Relaxed structures: Fm-3m Al(111) on Pm-3m TiTc(111)

7 cells of Al(111) on 3 of TiTc(111), with [2-31] along [1-21]; the film is strained by +1.7% and +1.7% in the plane and −1.1% along its normal. The learned potential PET-MAD placed the film on the substrate, for up to three pairs of terminations. DFT then relaxed up to 6 Å on each side of the interface, with the rest of the substrate held and the rest of the film rigid, and the same atoms of each slab alone.

The strained slab of Fm-3m Al(111) alone (Al42), relaxed in r2SCAN+rVV10:
42
Lattice="0 7.5641 0 -6.5507 -3.7821 0 0 0 25.6" pbc="T T F"
Al -4.675 -0.869 7.053
Al -1.867 -0.329 7.053
Al -6.546 1.292 7.053
Al -3.739 1.832 7.053
Al -0.931 2.373 7.053
Al -5.61 3.994 7.053
Al -2.803 4.534 7.053
Al -4.38 -2.501 9.367
Al -6.252 -0.34 9.367
Al -3.444 0.201 9.367
Al -0.637 0.741 9.368
Al -5.316 2.362 9.367
Al -2.509 2.902 9.367
Al -1.573 5.604 9.367
Al -5.941 -1.967 11.666
Al -3.134 -1.427 11.666
Al -5.005 0.734 11.666
Al -2.198 1.274 11.666
Al -4.07 3.436 11.666
Al -1.262 3.976 11.666
Al -0.326 6.678 11.666
Al -4.694 -0.887 13.936
Al -1.886 -0.346 13.936
Al -3.758 1.815 13.936
Al -0.95 2.355 13.936
Al -5.629 3.976 13.936
Al -2.822 4.516 13.936
Al -0.014 5.057 13.936
Al -4.38 -2.509 16.203
Al -6.252 -0.348 16.203
Al -3.444 0.192 16.203
Al -0.637 0.732 16.203
Al -5.316 2.353 16.203
Al -2.508 2.894 16.203
Al -1.573 5.595 16.203
Al -5.936 -1.966 18.498
Al -3.128 -1.425 18.498
Al -5 0.736 18.498
Al -2.192 1.276 18.498
Al -4.064 3.437 18.498
Al -1.256 3.978 18.498
Al -0.321 6.679 18.498

The interface (Al42Tc21Ti21), relaxed in r2SCAN+rVV10:
84
Lattice="0 7.5641 0 -6.5507 -3.7821 0 0 0 38.4" pbc="T T F"
Tc -2.188 1.252 6.987
Tc -4.371 5.034 6.987
Tc -0.004 5.034 6.987
Ti -4.367 -0.007 7.655
Ti -2.183 3.775 7.655
Ti 0 7.557 7.655
Tc -4.367 2.518 8.327
Tc 0 2.518 8.327
Tc -2.184 6.3 8.327
Ti -6.55 1.259 9.403
Ti -2.183 1.259 9.403
Ti -4.366 5.041 9.403
Tc -4.366 -0.001 10.236
Tc -6.55 3.781 10.236
Tc -2.183 3.781 10.236
Ti -2.184 -1.261 11.124
Ti -4.367 2.521 11.124
Ti 0 2.521 11.124
Tc -4.367 -2.521 12.019
Tc -2.184 1.261 12.019
Tc 0 5.043 12.019
Ti -4.367 0 12.911
Ti 0 0 12.911
Ti -2.184 3.782 12.911
Tc -6.544 -1.262 13.794
Tc -4.362 2.518 13.795
Tc -2.179 6.302 13.794
Ti -4.368 -2.519 14.654
Ti -6.54 1.264 14.655
Ti -2.178 1.253 14.655
Tc -4.361 -0.001 15.637
Tc -6.545 3.781 15.634
Tc -2.178 3.782 15.593
Ti -6.534 -1.274 16.366
Ti -2.17 -1.247 16.368
Ti -4.375 2.519 16.369
Tc -4.372 -2.512 17.474
Tc -2.175 1.243 17.474
Tc -6.526 1.267 17.472
Ti -2.173 3.784 18.031
Ti -4.354 0.001 18.176
Ti -6.536 3.78 18.231
Al -0.065 2.529 19.108
Al -4.307 2.587 19.116
Al -2.138 6.236 19.114
Al -4.407 -2.397 20.016
Al -2.244 1.157 20.017
Al -6.399 1.251 20.015
Al -2.165 3.795 20.68
Al -6.533 3.781 21.273
Al -5.652 -0.997 22.1
Al -2.827 -0.633 22.078
Al -4.549 1.637 22.077
Al -1.729 1.978 22.48
Al -3.967 4.303 22.475
Al -0.81 5.083 22.472
Al -5.276 -2.697 24.646
Al -4.34 0.005 24.646
Al -1.533 0.545 24.646
Al -6.212 2.166 24.646
Al -3.404 2.706 24.646
Al -0.597 3.246 24.646
Al -2.469 5.407 24.646
Al -4.028 -1.616 26.916
Al -5.9 0.545 26.916
Al -3.092 1.085 26.916
Al -0.285 1.625 26.916
Al -4.964 3.246 26.916
Al -2.157 3.787 26.916
Al -1.221 6.488 26.916
Al -5.587 -1.078 29.183
Al -2.779 -0.538 29.183
Al -4.651 1.623 29.183
Al -1.843 2.164 29.183
Al -6.522 3.785 29.183
Al -3.715 4.325 29.183
Al -0.907 4.865 29.183
Al -5.271 -2.696 31.478
Al -4.335 0.006 31.478
Al -1.527 0.546 31.478
Al -6.206 2.167 31.478
Al -3.399 2.707 31.478
Al -0.591 3.248 31.478
Al -2.463 5.409 31.478
